Relaxed crystal structures

UO2(SeO3) (P21/m), relaxed in PBE:
{"group": "P2_1/m", "cell": {"a": 4.294, "b": 9.624, "c": 5.884, "beta": 101.93}, "sites": [["U", "2a", 0, 0, 0], ["Se", "2e", 0.3448, 0.25, 0.7154], ["O", "2e", -0.0192, 0.25, 0.7998], ["O", "4f", 0.0748, 0.0821, 0.2779], ["O", "4f", 0.5191, 0.6082, 0.1094]]}

UOS (P4/nmm), relaxed in PBE:
{"group": "P4/nmm", "origin": 2, "cell": {"a": 3.79, "c": 6.761}, "sites": [["U", "2c", 0.25, 0.25, 0.2008], ["S", "2c", 0.25, 0.25, 0.6338], ["O", "2a", 0.75, 0.25, 0]]}

LaUO4 (R-3m), relaxed in PBE:
{"group": "R-3m", "cell": {"a": 3.933, "c": 18.881}, "sites": [["U", "3a", 0, 0, 0], ["La", "3b", 0, 0, 0.5], ["O", "6c", 0, 0, 0.1139], ["O", "6c", 0, 0, 0.3661]]}

BaUO3 (Pnma), relaxed in PBE:
{"group": "Pnma", "cell": {"a": 6.266, "b": 8.819, "c": 6.258}, "sites": [["Ba", "4c", 0.0228, 0.25, 0.9939], ["U", "4b", 0, 0, 0.5], ["O", "4c", 0.4812, 0.25, 0.0752], ["O", "8d", 0.2795, 0.0394, 0.7211]]}

SrUO4 (R-3m), relaxed in PBE:
{"group": "R-3m", "cell": {"a": 3.946, "c": 18.679}, "sites": [["U", "3a", 0, 0, 0], ["Sr", "3b", 0, 0, 0.5], ["O", "6c", 0, 0, 0.1063], ["O", "6c", 0, 0, 0.3595]]}
